Relaxed structures from a DFT study of these cases:
- isopropoxodimethylaluminium adsorbed on a full inhibitor layer of acetic acid (bound by AcOH → C2H3O2* + ½ H2; 7.6 per nm²) on bare Ru(0001)
- the reaction [C2H3O2]* + AlMe2(OiPr) → Me* + [C2H3O2]AlMe(OiPr)* (AlMe2(OiPr) = isopropoxodimethylaluminium) at a full inhibitor layer of acetic acid (bound by AcOH → C2H3O2* + ½ H2; 7.6 per nm²) on bare Ru(0001)
- the reaction AlMe2(OiPr) → AlMe(OiPr)* + Me* (AlMe2(OiPr) = isopropoxodimethylaluminium) at a full inhibitor layer of acetic acid (bound by AcOH → C2H3O2* + ½ H2; 7.6 per nm²) on bare Ru(0001)
- isopropoxodimethylaluminium adsorbed on a full inhibitor layer of acetic acid (bound by AcOH → C2H3O2* + ½ H2; 7.6 per nm²), less one molecule per cell, on bare Ru(0001)
- the reaction [C2H3O2]* + AlMe2(OiPr) → Me* + [C2H3O2]AlMe(OiPr)* (AlMe2(OiPr) = isopropoxodimethylaluminium) at a full inhibitor layer of acetic acid (bound by AcOH → C2H3O2* + ½ H2; 7.6 per nm²), less one molecule per cell, on bare Ru(0001)
- the reaction AlMe2(OiPr) → AlMe(OiPr)* + Me* (AlMe2(OiPr) = isopropoxodimethylaluminium) at a full inhibitor layer of acetic acid (bound by AcOH → C2H3O2* + ½ H2; 7.6 per nm²), less one molecule per cell, on bare Ru(0001)

They can include metastable forms and reference structures, such as a clean host or a free molecule. Learned potentials proposed many of the starting structures, and made any amorphous part.

A slab (AlC27H46O23Ru100), relaxed in r2SCAN+rVV10 with the first 50 atoms held:
197
Lattice="13.485 0 0 -6.7425 11.6784 0 0 0 30" pbc="T T F"
Ru 0 1.557 6
Ru 2.697 1.557 6
Ru 5.394 1.557 6
Ru 8.091 1.557 6
Ru 10.788 1.557 6
Ru -1.349 3.893 6
Ru 1.348 3.893 6
Ru 4.045 3.893 6
Ru 6.742 3.893 6
Ru 9.439 3.893 6
Ru -2.697 6.229 6
Ru 0 6.229 6
Ru 2.697 6.229 6
Ru 5.394 6.229 6
Ru 8.091 6.229 6
Ru -4.046 8.564 6
Ru -1.349 8.564 6
Ru 1.348 8.564 6
Ru 4.045 8.564 6
Ru 6.742 8.564 6
Ru -5.394 10.9 6
Ru -2.697 10.9 6
Ru 0 10.9 6
Ru 2.697 10.9 6
Ru 5.394 10.9 6
Ru 1.348 0.779 8.126
Ru 4.045 0.779 8.126
Ru 6.742 0.779 8.126
Ru 9.439 0.779 8.126
Ru 12.136 0.779 8.126
Ru 0 3.114 8.126
Ru 2.697 3.114 8.126
Ru 5.394 3.114 8.126
Ru 8.091 3.114 8.126
Ru 10.788 3.114 8.126
Ru -1.349 5.45 8.126
Ru 1.348 5.45 8.126
Ru 4.045 5.45 8.126
Ru 6.742 5.45 8.126
Ru 9.439 5.45 8.126
Ru -2.697 7.786 8.126
Ru 0 7.786 8.126
Ru 2.697 7.786 8.126
Ru 5.394 7.786 8.126
Ru 8.091 7.786 8.126
Ru -4.046 10.121 8.126
Ru -1.349 10.121 8.126
Ru 1.348 10.121 8.126
Ru 4.045 10.121 8.126
Ru 6.742 10.121 8.126
Ru 8.092 1.548 10.248
Ru 0.004 1.564 10.246
Ru 6.74 3.891 10.241
Ru 4.044 8.558 10.246
Ru 6.746 8.566 10.223
Ru -5.395 10.903 10.249
Ru 5.394 10.907 10.244
Ru 2.702 1.558 10.261
Ru 5.397 1.559 10.26
Ru 10.789 1.56 10.257
Ru -1.349 3.895 10.258
Ru 1.35 3.899 10.259
Ru 4.048 3.894 10.263
Ru 9.442 3.893 10.257
Ru -2.706 6.226 10.265
Ru -0.002 6.229 10.26
Ru 2.698 6.22 10.265
Ru 5.384 6.222 10.255
Ru 8.098 6.225 10.252
Ru -4.036 8.557 10.253
Ru -1.353 8.562 10.26
Ru 1.353 8.562 10.258
Ru -2.699 10.9 10.258
Ru -0.005 10.895 10.257
Ru 2.697 10.899 10.259
Ru 1.351 0.749 12.285
Ru 4.067 0.794 12.307
Ru 6.769 0.75 12.288
Ru 9.486 0.785 12.311
Ru 12.138 0.776 12.278
Ru 0.026 3.112 12.292
Ru 2.669 3.124 12.302
Ru 5.393 3.103 12.305
Ru 8.087 3.105 12.264
Ru 10.805 3.139 12.3
Ru -1.377 5.443 12.297
Ru 9.374 5.441 12.325
Ru 1.334 5.479 12.306
Ru 4.075 5.453 12.326
Ru 6.727 5.457 12.26
Ru -2.705 7.793 12.312
Ru 0.021 7.774 12.294
Ru 2.738 7.801 12.298
Ru 5.445 7.8 12.256
Ru 8.058 7.804 12.267
Ru -4.076 10.135 12.297
Ru -1.378 10.097 12.298
Ru 1.333 10.135 12.3
Ru 4.055 10.091 12.284
Ru 6.731 10.083 12.26
C 6.781 8.49 14.198
O 6.909 0.585 14.336
O 12.024 0.728 14.324
O 8.068 3.157 14.298
H 5.832 7.92 14.259
H 7.781 7.978 14.254
O -1.508 9.917 14.347
O 1.343 0.522 14.352
O 9.779 0.818 14.395
O 4.188 0.961 14.384
O 5.301 2.916 14.367
O 0.207 3.08 14.352
O 2.448 3.123 14.38
O 10.93 3.333 14.382
O 8.89 5.239 14.434
O -1.53 5.325 14.368
O 4.108 5.416 14.425
O 1.259 5.686 14.379
O 0.142 7.629 14.354
O -2.628 7.97 14.382
O 2.919 7.968 14.381
O 4.054 9.895 14.366
O -4.298 10.252 14.403
O 1.24 10.298 14.379
H 6.734 9.541 14.51
C 10.919 0.782 14.932
C 4.769 1.929 14.946
C 1.322 3.055 14.939
C 8.417 4.176 14.942
C 0.705 6.667 14.943
C -2.031 8.931 14.94
C 0.691 11.288 14.936
C -2.044 4.336 14.952
C 3.391 8.99 14.953
C -4.892 11.219 14.956
O 6.048 6.032 15.349
C 4.812 5.622 15.411
H 9.434 6.85 16.064
Al 6.913 7.416 16.127
C 11.031 0.8 16.429
C 4.846 1.933 16.446
C 1.287 2.953 16.438
C 8.202 4.052 16.426
C 0.678 6.68 16.443
C -1.92 8.944 16.436
C 3.24 9.11 16.431
C -5.068 11.188 16.449
C 0.631 11.342 16.434
C -2.053 4.369 16.455
H 7.13 4.133 16.609
H 11.71 1.603 16.714
H 5.883 2.089 16.744
H 0.415 2.379 16.746
H 8.515 3.054 16.732
H 3.313 4.834 16.692
H -0.912 9.244 16.707
H 3.081 10.15 16.695
H -0.409 11.45 16.734
H -6.016 11.654 16.712
H 7.912 0.549 16.774
H 2.191 2.482 16.814
H 4.26 2.766 16.832
H -1.043 4.174 16.813
H -2.359 5.359 16.796
C 4.223 5.42 16.774
H -0.179 6.095 16.775
H 1.586 6.238 16.846
C 8.735 7.282 16.777
H 0.552 7.693 16.813
H 2.419 8.497 16.785
H -2.609 9.692 16.834
H -5.032 10.168 16.824
H 4.733 11.537 16.754
H 2.478 0.082 16.916
H 10.066 0.939 16.911
H 4.476 0.999 16.863
H 10.769 3.613 16.86
H 1.212 3.957 16.86
H -2.159 7.974 16.86
H 4.171 8.783 16.902
H 1.052 10.451 16.888
H 8.725 4.813 16.992
H -4.4 8.291 17.001
H 4.004 6.404 17.197
H 4.943 4.944 17.44
O 5.93 8.106 17.37
H 8.78 6.733 17.723
H 5.762 10.471 18.547
C 6.342 8.398 18.693
H 7.418 8.633 18.703
H 6.666 6.322 19.207
H 4.514 9.416 19.228
C 5.588 9.616 19.202
H 5.051 6.931 19.603
C 6.114 7.186 19.585
H 5.914 9.881 20.21
H 6.441 7.38 20.609

A slab (AlC27H46O23Ru100), relaxed in r2SCAN+rVV10 with the first 50 atoms held:
197
Lattice="13.485 0 0 -6.7425 11.6784 0 0 0 30" pbc="T T F"
Ru 0 1.557 6
Ru 2.697 1.557 6
Ru 5.394 1.557 6
Ru 8.091 1.557 6
Ru 10.788 1.557 6
Ru -1.349 3.893 6
Ru 1.348 3.893 6
Ru 4.045 3.893 6
Ru 6.742 3.893 6
Ru 9.439 3.893 6
Ru -2.697 6.229 6
Ru 0 6.229 6
Ru 2.697 6.229 6
Ru 5.394 6.229 6
Ru 8.091 6.229 6
Ru -4.046 8.564 6
Ru -1.349 8.564 6
Ru 1.348 8.564 6
Ru 4.045 8.564 6
Ru 6.742 8.564 6
Ru -5.394 10.9 6
Ru -2.697 10.9 6
Ru 0 10.9 6
Ru 2.697 10.9 6
Ru 5.394 10.9 6
Ru 1.348 0.779 8.126
Ru 4.045 0.779 8.126
Ru 6.742 0.779 8.126
Ru 9.439 0.779 8.126
Ru 12.136 0.779 8.126
Ru 0 3.114 8.126
Ru 2.697 3.114 8.126
Ru 5.394 3.114 8.126
Ru 8.091 3.114 8.126
Ru 10.788 3.114 8.126
Ru -1.349 5.45 8.126
Ru 1.348 5.45 8.126
Ru 4.045 5.45 8.126
Ru 6.742 5.45 8.126
Ru 9.439 5.45 8.126
Ru -2.697 7.786 8.126
Ru 0 7.786 8.126
Ru 2.697 7.786 8.126
Ru 5.394 7.786 8.126
Ru 8.091 7.786 8.126
Ru -4.046 10.121 8.126
Ru -1.349 10.121 8.126
Ru 1.348 10.121 8.126
Ru 4.045 10.121 8.126
Ru 6.742 10.121 8.126
Ru 0.002 1.564 10.244
Ru -1.348 3.896 10.25
Ru 9.436 3.888 10.239
Ru -2.692 6.232 10.247
Ru 8.09 6.227 10.248
Ru 4.044 8.558 10.249
Ru 6.745 8.562 10.221
Ru -5.398 10.903 10.249
Ru 5.39 10.906 10.247
Ru 2.698 1.562 10.261
Ru 5.395 1.563 10.262
Ru 8.093 1.552 10.251
Ru 10.789 1.559 10.253
Ru 1.351 3.899 10.261
Ru 4.046 3.896 10.28
Ru 6.737 3.889 10.259
Ru 0.004 6.23 10.262
Ru 2.702 6.22 10.269
Ru 5.391 6.213 10.259
Ru -4.037 8.558 10.252
Ru -1.35 8.565 10.259
Ru 1.352 8.565 10.258
Ru -2.699 10.899 10.256
Ru -0.004 10.898 10.258
Ru 2.699 10.896 10.264
Ru 9.437 5.479 12.243
Ru 5.451 7.791 12.25
Ru 1.343 0.744 12.286
Ru 4.058 0.792 12.295
Ru 6.766 0.757 12.287
Ru 9.485 0.788 12.306
Ru 12.133 0.777 12.278
Ru 0.008 3.115 12.281
Ru 2.654 3.123 12.319
Ru 5.374 3.097 12.322
Ru 8.092 3.117 12.283
Ru 10.784 3.152 12.285
Ru -1.374 5.447 12.292
Ru 6.788 5.428 12.31
Ru 1.345 5.478 12.312
Ru 4.08 5.463 12.34
Ru -2.705 7.793 12.308
Ru 0.021 7.775 12.297
Ru 2.728 7.807 12.291
Ru 8.075 7.796 12.274
Ru -4.082 10.131 12.291
Ru -1.376 10.1 12.301
Ru 1.328 10.141 12.307
Ru 4.057 10.085 12.303
Ru 6.729 10.078 12.258
C 6.746 8.447 14.173
O 6.904 0.617 14.335
O 12 0.756 14.322
O 0.122 3.078 14.33
O 8.043 3.22 14.337
H 5.849 7.791 14.251
H 7.754 7.983 14.309
O 1.325 0.494 14.354
O 9.757 0.831 14.374
O 4.155 0.923 14.353
O 5.236 2.893 14.408
O 2.363 3.082 14.409
O 10.79 3.397 14.359
O -1.601 5.349 14.373
O 7.152 5.277 14.409
O 1.253 5.671 14.388
O 4.43 5.788 14.444
O 0.122 7.608 14.358
O -2.655 7.973 14.379
O 2.852 7.972 14.356
H 6.62 9.51 14.443
O -1.512 9.909 14.356
O 4.042 9.864 14.413
O -4.303 10.233 14.38
O 1.24 10.336 14.387
C 10.892 0.816 14.925
C 1.221 3.014 14.942
C -2.18 4.385 14.944
C 0.667 6.637 14.949
C -2.059 8.933 14.942
C 0.746 11.357 14.939
C 4.739 1.868 14.952
C 7.588 4.215 14.953
C 3.369 8.948 14.967
C -4.867 11.209 14.951
C 4.573 5.837 15.663
H 3.185 4.278 16.019
H 9.013 6.807 16.117
O 5.356 6.675 16.273
Al 6.657 7.883 16.276
C 10.984 0.861 16.418
C 4.827 1.739 16.446
C 1.11 2.868 16.434
C -2.282 4.433 16.444
C 0.561 6.623 16.446
C -1.971 8.936 16.439
C -4.927 11.209 16.448
C 0.834 11.482 16.432
C 7.623 4.136 16.451
C 3.153 8.977 16.45
C 3.821 4.942 16.59
H 2.089 9.135 16.609
H 4.928 0.688 16.709
H 7.445 0.843 16.718
H 11.689 1.642 16.698
H 0.286 2.194 16.657
H -0.471 6.388 16.706
H -0.922 9.012 16.719
H 2.573 0.22 16.827
H 5.662 2.312 16.836
H 7.715 3.096 16.755
H 10.51 3.678 16.803
H 8.494 4.68 16.812
H -2.604 5.426 16.761
H -2.491 9.813 16.829
H -4.738 10.215 16.843
H 1.792 11.12 16.786
H -5.909 11.548 16.771
H 4.654 11.589 16.761
H 10.018 1.051 16.879
H 3.912 2.122 16.896
H 2.026 2.488 16.875
H 0.892 3.842 16.873
H -1.297 4.243 16.873
H 6.745 4.606 16.89
H 1.225 5.883 16.878
C 8.41 7.282 16.895
H 0.79 7.604 16.852
H -2.404 8.034 16.861
H 3.426 8.018 16.885
H 3.74 9.755 16.924
H 0.045 10.887 16.894
H 4.53 4.377 17.196
H -4.517 8.155 17.238
O 6.104 9.25 17.197
H 3.244 5.558 17.282
H 8.342 6.603 17.75
C 6.363 9.353 18.584
H 6.259 11.517 18.571
H 7.453 9.335 18.759
H 6.143 7.229 19.002
H 4.741 10.715 18.999
C 5.827 10.675 19.113
H 4.663 8.175 19.198
C 5.745 8.185 19.349
H 6.064 10.79 20.173
H 5.947 8.266 20.42

A slab (C22H33O22Ru100), relaxed in r2SCAN+rVV10 with the first 50 atoms held:
177
Lattice="13.485 0 0 -6.7425 11.6784 0 0 0 25" pbc="T T F"
Ru 0 1.557 6
Ru 2.697 1.557 6
Ru 5.394 1.557 6
Ru 8.091 1.557 6
Ru 10.788 1.557 6
Ru -1.349 3.893 6
Ru 1.348 3.893 6
Ru 4.045 3.893 6
Ru 6.742 3.893 6
Ru 9.439 3.893 6
Ru -2.697 6.229 6
Ru 0 6.229 6
Ru 2.697 6.229 6
Ru 5.394 6.229 6
Ru 8.091 6.229 6
Ru -4.046 8.564 6
Ru -1.349 8.564 6
Ru 1.348 8.564 6
Ru 4.045 8.564 6
Ru 6.742 8.564 6
Ru -5.394 10.9 6
Ru -2.697 10.9 6
Ru 0 10.9 6
Ru 2.697 10.9 6
Ru 5.394 10.9 6
Ru 1.348 0.779 8.126
Ru 4.045 0.779 8.126
Ru 6.742 0.779 8.126
Ru 9.439 0.779 8.126
Ru 12.136 0.779 8.126
Ru 0 3.114 8.126
Ru 2.697 3.114 8.126
Ru 5.394 3.114 8.126
Ru 8.091 3.114 8.126
Ru 10.788 3.114 8.126
Ru -1.349 5.45 8.126
Ru 1.348 5.45 8.126
Ru 4.045 5.45 8.126
Ru 6.742 5.45 8.126
Ru 9.439 5.45 8.126
Ru -2.697 7.786 8.126
Ru 0 7.786 8.126
Ru 2.697 7.786 8.126
Ru 5.394 7.786 8.126
Ru 8.091 7.786 8.126
Ru -4.046 10.121 8.126
Ru -1.349 10.121 8.126
Ru 1.348 10.121 8.126
Ru 4.045 10.121 8.126
Ru 6.742 10.121 8.126
Ru 9.437 3.882 10.241
Ru -2.692 6.229 10.243
Ru 5.4 6.224 10.242
Ru 8.081 6.237 10.248
Ru -4.043 8.56 10.246
Ru 6.743 8.566 10.242
Ru -5.397 10.902 10.246
Ru 5.394 10.904 10.246
Ru 8.091 1.548 10.255
Ru 0.001 1.566 10.251
Ru 2.697 1.56 10.262
Ru 5.394 1.558 10.262
Ru 10.787 1.558 10.257
Ru -1.348 3.89 10.255
Ru 1.348 3.899 10.264
Ru 4.046 3.895 10.27
Ru 6.74 3.888 10.259
Ru 0.003 6.232 10.259
Ru 2.699 6.225 10.262
Ru -1.354 8.565 10.256
Ru 1.348 8.568 10.255
Ru 4.058 8.563 10.255
Ru -2.703 10.899 10.26
Ru -0.009 10.9 10.26
Ru 2.699 10.895 10.262
Ru 9.432 5.476 12.238
Ru 1.338 0.745 12.29
Ru 4.051 0.791 12.306
Ru 6.759 0.754 12.301
Ru 9.479 0.777 12.307
Ru 12.129 0.78 12.288
Ru 0.017 3.118 12.301
Ru 2.664 3.136 12.309
Ru 5.376 3.092 12.314
Ru 8.093 3.102 12.29
Ru 10.787 3.152 12.295
Ru -1.369 5.446 12.286
Ru 6.797 5.423 12.304
Ru 1.348 5.488 12.314
Ru 4.085 5.483 12.303
Ru 5.423 7.734 12.302
Ru -2.717 7.785 12.293
Ru 0.009 7.777 12.294
Ru 2.712 7.825 12.295
Ru 8.09 7.784 12.271
Ru -4.107 10.12 12.287
Ru -1.393 10.095 12.307
Ru 1.321 10.141 12.299
Ru 4.07 10.089 12.298
Ru 6.719 10.095 12.251
O 4.919 6.564 13.982
O 11.973 0.794 14.34
O 0.086 7.627 14.348
O 1.271 0.478 14.359
O 6.856 0.57 14.359
O 9.727 0.819 14.372
O 4.122 0.941 14.379
O 5.243 2.891 14.38
O 0.187 3.107 14.369
O 2.43 3.16 14.379
O 8.067 3.175 14.362
O 10.804 3.422 14.374
O 7.22 5.246 14.366
O -1.57 5.365 14.356
O 1.276 5.726 14.394
O -2.74 7.944 14.355
O 2.815 8.067 14.393
O -1.621 9.893 14.373
O 4.097 9.899 14.363
O -4.53 10.126 14.351
O 1.197 10.289 14.367
C 10.859 0.844 14.93
C 7.654 4.208 14.946
C -2.165 4.421 14.943
C 0.689 6.699 14.947
C -2.231 8.942 14.938
C -5.132 11.083 14.923
C 0.614 11.248 14.94
C 4.681 1.912 14.955
C 1.305 3.094 14.95
C 3.445 8.997 14.964
C 5.127 6.627 15.285
H 4.695 4.594 15.667
H 3.308 5.645 15.748
O 5.83 7.475 15.798
C 4.362 5.569 16.025
C 10.909 0.934 16.427
C 1.316 2.982 16.446
C 7.679 4.237 16.447
C -2.288 4.53 16.437
C 0.67 6.756 16.447
C -2.355 8.994 16.432
C -5.507 10.891 16.364
C 0.492 11.206 16.435
C 4.691 1.929 16.456
C 3.448 9.058 16.464
H 7.573 9.886 16.49
H 11.725 1.595 16.716
H 1.844 2.068 16.721
H -2.636 5.532 16.693
H -0.532 11.441 16.712
H -6.24 11.638 16.66
H 9.964 1.302 16.822
H 5.722 1.999 16.803
H 4.158 2.811 16.81
H 0.305 2.944 16.841
H 8.151 3.338 16.839
H 10.516 3.78 16.828
H 6.655 4.31 16.815
H 8.203 5.131 16.787
H -0.31 6.42 16.789
H 0.807 7.787 16.771
H -3.22 8.418 16.756
H 4.456 9.274 16.809
H 2.782 9.861 16.777
H -2.44 10.028 16.761
H 0.756 10.224 16.817
H 4.37 11.622 16.836
H 7.889 0.286 16.872
H 4.221 1.032 16.856
H 1.859 3.826 16.875
H -1.303 4.394 16.885
H 1.437 6.12 16.881
H 3.113 8.118 16.894
H -1.452 8.568 16.876
H -4.619 10.978 16.994
H 4.503 5.67 17.101

A slab (AlC27H46O23Ru100), relaxed in r2SCAN+rVV10 with the first 50 atoms held:
197
Lattice="13.485 0 0 -6.7425 11.6784 0 0 0 30" pbc="T T F"
Ru 0 1.557 6
Ru 2.697 1.557 6
Ru 5.394 1.557 6
Ru 8.091 1.557 6
Ru 10.788 1.557 6
Ru -1.349 3.893 6
Ru 1.348 3.893 6
Ru 4.045 3.893 6
Ru 6.742 3.893 6
Ru 9.439 3.893 6
Ru -2.697 6.229 6
Ru 0 6.229 6
Ru 2.697 6.229 6
Ru 5.394 6.229 6
Ru 8.091 6.229 6
Ru -4.046 8.564 6
Ru -1.349 8.564 6
Ru 1.348 8.564 6
Ru 4.045 8.564 6
Ru 6.742 8.564 6
Ru -5.394 10.9 6
Ru -2.697 10.9 6
Ru 0 10.9 6
Ru 2.697 10.9 6
Ru 5.394 10.9 6
Ru 1.348 0.779 8.126
Ru 4.045 0.779 8.126
Ru 6.742 0.779 8.126
Ru 9.439 0.779 8.126
Ru 12.136 0.779 8.126
Ru 0 3.114 8.126
Ru 2.697 3.114 8.126
Ru 5.394 3.114 8.126
Ru 8.091 3.114 8.126
Ru 10.788 3.114 8.126
Ru -1.349 5.45 8.126
Ru 1.348 5.45 8.126
Ru 4.045 5.45 8.126
Ru 6.742 5.45 8.126
Ru 9.439 5.45 8.126
Ru -2.697 7.786 8.126
Ru 0 7.786 8.126
Ru 2.697 7.786 8.126
Ru 5.394 7.786 8.126
Ru 8.091 7.786 8.126
Ru -4.046 10.121 8.126
Ru -1.349 10.121 8.126
Ru 1.348 10.121 8.126
Ru 4.045 10.121 8.126
Ru 6.742 10.121 8.126
Ru 0.003 1.565 10.242
Ru -2.704 6.228 10.247
Ru 5.394 6.22 10.249
Ru 4.045 8.557 10.242
Ru 6.744 8.562 10.214
Ru -5.395 10.902 10.242
Ru 5.392 10.909 10.236
Ru 2.703 1.559 10.262
Ru 5.404 1.56 10.272
Ru 8.091 1.56 10.271
Ru 10.784 1.565 10.262
Ru -1.352 3.892 10.254
Ru 1.352 3.899 10.26
Ru 4.05 3.889 10.268
Ru 6.74 3.893 10.259
Ru 9.437 3.891 10.257
Ru -0.001 6.23 10.255
Ru 2.7 6.221 10.259
Ru 8.09 6.223 10.254
Ru -4.042 8.558 10.252
Ru -1.353 8.564 10.258
Ru 1.354 8.561 10.252
Ru -2.696 10.899 10.257
Ru -0.004 10.901 10.262
Ru 2.697 10.906 10.255
Ru 1.344 0.742 12.283
Ru 6.772 0.737 12.32
Ru 4.066 0.791 12.303
Ru 9.49 0.785 12.322
Ru 12.141 0.777 12.273
Ru 0.017 3.114 12.283
Ru 2.661 3.118 12.313
Ru 5.391 3.099 12.324
Ru 8.093 3.14 12.312
Ru 10.79 3.156 12.31
Ru -1.379 5.45 12.281
Ru 1.335 5.481 12.304
Ru 4.078 5.453 12.309
Ru 6.75 5.457 12.29
Ru 9.404 5.48 12.27
Ru -2.715 7.787 12.305
Ru 0.022 7.774 12.288
Ru 2.743 7.797 12.296
Ru 5.451 7.791 12.265
Ru 8.067 7.787 12.297
Ru -4.08 10.135 12.294
Ru -1.377 10.091 12.305
Ru 1.343 10.125 12.281
Ru 4.056 10.093 12.281
Ru 6.726 10.078 12.254
C 6.728 8.595 13.973
O 1.333 0.513 14.35
O 12.043 0.747 14.315
O 0.153 3.095 14.33
O -1.562 5.381 14.341
O 0.142 7.642 14.344
O 1.284 10.206 14.33
O 6.909 0.468 14.412
O 9.798 0.783 14.42
O 4.172 0.932 14.369
O 5.297 2.877 14.404
O 8.095 2.98 14.35
O 2.395 3.097 14.406
O 10.832 3.427 14.417
O 4.002 5.39 14.363
O 1.239 5.688 14.384
O 2.978 7.941 14.39
O -2.684 7.955 14.376
H 5.899 8.017 14.421
H 7.662 8.151 14.379
H 6.655 9.623 14.391
O -1.523 9.879 14.365
O 4.08 9.891 14.365
O -4.277 10.263 14.384
C 10.946 0.748 14.939
C 1.255 3.048 14.941
C 0.708 6.686 14.938
C -2.106 8.922 14.947
C 0.698 11.138 14.946
C -4.861 11.228 14.95
C 4.752 1.884 14.961
C -2.125 4.437 14.958
C 3.546 8.913 14.956
O 5.947 5.862 15.323
C 8.229 3.558 15.429
C 4.711 5.491 15.369
O 8.398 4.837 15.547
H 8.762 8.034 16.064
C 11.093 0.726 16.435
H 7.812 1.745 16.415
C 1.148 2.951 16.436
C 0.717 6.763 16.438
C -2.093 8.944 16.447
C 0.679 11.001 16.443
C -4.95 11.226 16.448
C 4.774 1.838 16.46
C -2.157 4.577 16.454
H 3.104 4.751 16.517
Al 7.323 5.919 16.499
C 3.684 8.885 16.453
H 11.508 1.686 16.75
H 0.281 2.345 16.691
C 8.215 2.716 16.665
C 4.072 5.208 16.692
H -2.498 5.582 16.704
H 0.927 7.786 16.743
H 4.736 8.707 16.701
H 0.701 9.947 16.705
H 5.063 11.627 16.708
H 2.534 0.245 16.841
H 4.66 0.813 16.806
H 5.691 2.274 16.847
H 3.944 2.432 16.838
H 1.003 3.953 16.845
H -1.145 4.448 16.839
H -0.274 6.502 16.809
C 8.08 7.678 16.838
H -1.067 8.821 16.788
H -2.447 9.913 16.798
H -4.762 10.234 16.848
H -5.934 11.581 16.754
H 10.147 0.563 16.944
H 2.041 2.522 16.879
H 10.674 3.848 16.918
H 1.457 6.092 16.866
H 3.076 8.101 16.892
H -2.71 8.15 16.855
H 7.292 8.43 16.943
H 3.409 9.852 16.87
H -0.193 11.483 16.876
H 1.575 11.465 16.855
H 9.242 2.59 17.008
H 3.952 6.147 17.238
H 4.722 4.585 17.303
H 7.658 3.214 17.458
H 8.633 7.672 17.785
O 6.817 5.131 17.96
H 6.034 7.409 19.096
C 7.031 5.503 19.301
H 8.029 5.96 19.411
H 4.992 6.095 19.671
C 5.993 6.528 19.74
H 7.754 3.546 19.866
H 6.01 3.772 20.067
C 6.984 4.257 20.172
H 6.161 6.847 20.771
H 7.141 4.501 21.225
